Relaxed surfaces of WO3 (P-1)

Miller indices refer to the conventional cell with roughly a = 7.3 Å, b = 7.5 Å, c = 7.7 Å, alpha = 88.8°, beta = 89.1°, gamma = 89.1°. A slab's termination, or an adsorbate's site, needn't be the most stable one. Unless it was free, the lattice is the bulk crystal's, which may come from another functional.

A (210) slab (96 O and 32 W atoms), relaxed in r2SCAN with the first 36 atoms held:
128
Lattice="7.7341 0 0 -0.1683 16.676 0 0 0 27.6227" pbc="T T F"
O 6.179 3.811 11.895
O 2.236 12.038 11.969
O 1.973 4.037 12.37
O 5.76 12.25 12.411
O 0.259 1.992 12.816
W 6.274 2.344 12.917
W 2.387 2.368 12.885
O 2.36 6.569 12.879
O 3.963 10.175 12.893
O 6.157 14.907 12.883
O 4.125 2.514 13.088
O 5.728 6.12 13.102
W 1.814 10.345 13.064
W 5.701 10.321 13.096
O 1.762 14.458 13.098
O 0.095 10.697 13.165
O 2.328 0.438 13.57
O 6.114 8.652 13.611
O 5.852 0.65 14.012
O 1.908 8.878 14.086
O 0.24 6.797 14.535
O 2.333 11.532 14.523
O 3.939 15.279 14.466
W 1.801 15.634 14.516
O 6.273 3.202 14.551
W 5.65 15.646 14.625
W 2.397 6.966 14.677
O 1.943 2.735 14.751
W 6.247 6.979 14.786
O 4.109 7.333 14.836
O 5.714 11.08 14.779
O 0.073 15.816 14.767
O 6.139 13.735 15.216
O 2.364 5.286 15.29
O 5.888 5.498 15.732
O 1.933 13.961 15.691
O 1.385 4.232 6.846
O 1.218 12.613 6.828
O 6.683 3.691 7.006
O 6.513 13.098 7.291
O 3.895 11.899 7.416
O 3.992 4.323 7.811
O 2.329 8.197 7.903
O 6.026 0.09 7.976
W 2.19 12.138 8.123
W 2.267 3.757 8.203
W 5.584 12.048 8.229
O 1.639 16.005 8.162
O 5.668 7.899 8.251
O 2.159 2.013 8.435
W 5.719 3.89 8.379
O 6.409 10.475 8.438
O 1.597 10.607 8.81
O 5.644 2.379 9.247
O 6.373 5.128 9.525
W 2.302 8.829 9.485
O 2.199 13.336 9.45
W 1.854 0.249 9.588
W 5.757 0.294 9.645
O 0.189 8.544 9.614
W 6.178 8.828 9.601
O 3.945 0.29 9.667
O 1.669 4.582 9.698
O 3.985 9.389 9.671
O 0.123 0.702 9.825
O 5.414 12.74 9.835
O 2.366 7.109 10.317
O 5.931 15.27 10.267
O 5.673 7.357 10.785
O 1.767 15.55 10.799
O 3.997 5.215 11.096
O 2.338 1.696 11.24
O 0.091 13.492 11.164
O 6.093 9.951 11.266
W 5.69 5.646 11.373
W 1.856 5.68 11.351
O 1.842 9.539 11.44
W 2.223 13.763 11.445
O 5.82 1.227 11.534
O 0.139 5.915 11.485
W 6.113 13.768 11.502
O 3.946 14.054 11.497
O 0.217 11.985 16.15
O 4.102 3.388 16.156
O 6.257 8.07 16.186
W 6.214 12.206 16.162
W 2.366 12.262 16.159
O 2.269 16.458 16.175
W 5.821 3.63 16.278
W 1.94 3.672 16.283
O 1.983 7.625 16.336
O 4.101 12.467 16.448
O 5.686 16.044 16.395
O 0.244 4.088 16.537
O 6.406 1.991 16.821
O 2.236 10.407 16.79
O 1.995 2.195 17.375
O 5.913 10.713 17.375
O 4.101 8.686 17.832
O 2.661 4.721 17.851
O 6.306 13.28 17.908
O 0.169 16.567 17.867
W 2.613 0.485 18
O 0.204 8.918 18.035
W 2.019 9.057 17.997
W 6.442 0.549 18.106
O 4.34 0.871 18.055
W 5.854 9.036 18.127
O 1.893 12.574 18.132
O 5.673 4.208 18.182
O 2.864 15.205 18.478
O 6.15 6.998 18.682
O 2.224 7.291 19.15
W 2.083 13.866 19.34
O 5.621 15.739 19.312
O 6.69 1.648 19.388
W 6.335 5.4 19.38
W 2.12 5.55 19.352
O 2.258 9.953 19.423
W 6.393 14.124 19.469
O 2.109 0.666 19.632
O 0.384 5.03 19.751
O 5.852 9.444 19.773
O 0.416 14.302 20.063
O 3.069 13.33 20.602
O 3.063 5.07 20.669
O 5.616 13.219 20.657
O 5.555 5.334 20.873

A (120) slab (96 O and 32 W atoms), relaxed in r2SCAN with the first 36 atoms held:
128
Lattice="7.7341 0 0 0.0484 16.455 0 0 0 27.7604" pbc="T T F"
O 6.325 6.57 11.976
O 2.462 14.786 11.958
O 1.931 6.342 12.419
O 5.843 14.581 12.437
W 1.969 8.137 12.836
W 2.475 16.409 12.838
O 4.165 0.193 12.911
W 5.818 8.213 12.915
O 0.241 8.434 12.925
W 6.362 16.41 12.879
O 2.404 3.733 12.985
O 4.107 7.825 13.011
O 6.243 11.941 12.977
O 0.347 16.068 13.011
O 5.928 4.169 13.209
O 2.037 12.409 13.218
O 6.313 1.627 13.659
O 2.488 9.84 13.655
O 1.983 1.376 14.101
O 5.856 9.618 14.105
O 6.308 7.049 14.542
O 2.416 15.288 14.552
O 0.263 3.39 14.749
O 4.237 11.633 14.75
O 4.131 2.81 14.849
O 2.102 7.517 14.783
O 0.369 11.024 14.835
W 2.526 11.245 14.846
O 5.94 15.725 14.775
W 1.982 3.048 14.882
W 5.869 3.049 14.922
W 6.375 11.321 14.925
O 2.502 4.877 15.324
O 6.414 13.116 15.341
O 5.883 4.672 15.802
O 2.019 12.888 15.784
O 6.57 6.264 6.832
O 1.508 14.221 6.857
O 1.31 5.903 7.068
O 6.786 14.053 7.245
O 4.111 14.944 7.574
O 2.165 2.347 7.797
O 6.136 10.512 7.78
O 3.988 5.893 7.948
O 5.678 2.873 8.1
O 2.125 11.058 8.075
W 2.374 14.743 8.208
W 5.76 6.363 8.309
W 2.28 6.507 8.31
W 5.829 14.968 8.292
O 6.382 0.201 8.392
O 2.206 8.3 8.353
O 1.754 16.315 8.793
O 5.833 8.034 8.914
W 1.907 1.785 9.378
W 5.743 1.837 9.444
W 2.307 10.028 9.408
W 6.221 9.989 9.388
O 4.032 1.252 9.522
O 6.472 5.305 9.546
O 4.102 9.954 9.527
O 2.265 13.582 9.547
O 0.142 1.953 9.571
O 0.253 9.638 9.565
O 1.775 5.834 9.867
O 5.812 14.195 9.875
O 2.428 3.34 10.294
O 6.208 11.622 10.258
O 5.721 3.119 10.773
O 1.986 11.294 10.769
O 6.213 0.477 11.189
O 2.287 8.657 11.174
O 4.14 5.15 11.324
O 2.048 0.894 11.38
O 5.864 9.144 11.415
O 0.215 13.298 11.382
W 2.431 4.738 11.536
O 4.073 12.757 11.472
O 0.303 4.436 11.554
W 6.317 4.769 11.587
W 1.943 12.992 11.552
W 5.822 12.956 11.582
W 2.522 6.502 16.178
W 6.402 6.466 16.209
W 2.027 14.689 16.174
W 5.913 14.72 16.224
O 0.307 15.022 16.207
O 4.271 6.701 16.288
O 2.48 10.314 16.345
O 6.248 2.109 16.381
O 0.396 6.16 16.379
O 4.205 14.308 16.437
O 2.083 2.526 16.571
O 6.057 10.8 16.587
O 6.358 8.164 16.992
O 2.623 16.339 16.988
O 2.136 7.836 17.502
O 5.916 16.118 17.467
O 2.532 5.263 17.886
O 6.569 13.624 17.894
O 0.419 1.05 18.19
O 4.264 1.751 18.238
O 6.079 5.876 18.214
O 4.242 9.504 18.233
O 0.357 9.82 18.195
O 1.873 14.153 18.214
W 2.553 1.166 18.316
W 6.389 1.218 18.383
W 6.037 9.43 18.352
W 2.123 9.469 18.372
O 2.511 11.424 18.846
O 6.591 3.143 18.968
O 1.914 2.802 19.368
O 6.138 11.158 19.408
W 6.064 12.951 19.45
W 2.515 4.49 19.468
W 2.585 13.095 19.451
W 5.97 4.715 19.553
O 2.618 0.13 19.661
O 6.22 8.4 19.686
O 4.356 13.565 19.812
O 6.131 0.656 19.963
O 2.208 8.946 19.981
O 4.234 4.514 20.186
O 1.558 5.405 20.515
O 7.034 13.555 20.692
O 6.836 5.237 20.903
O 1.774 13.194 20.929
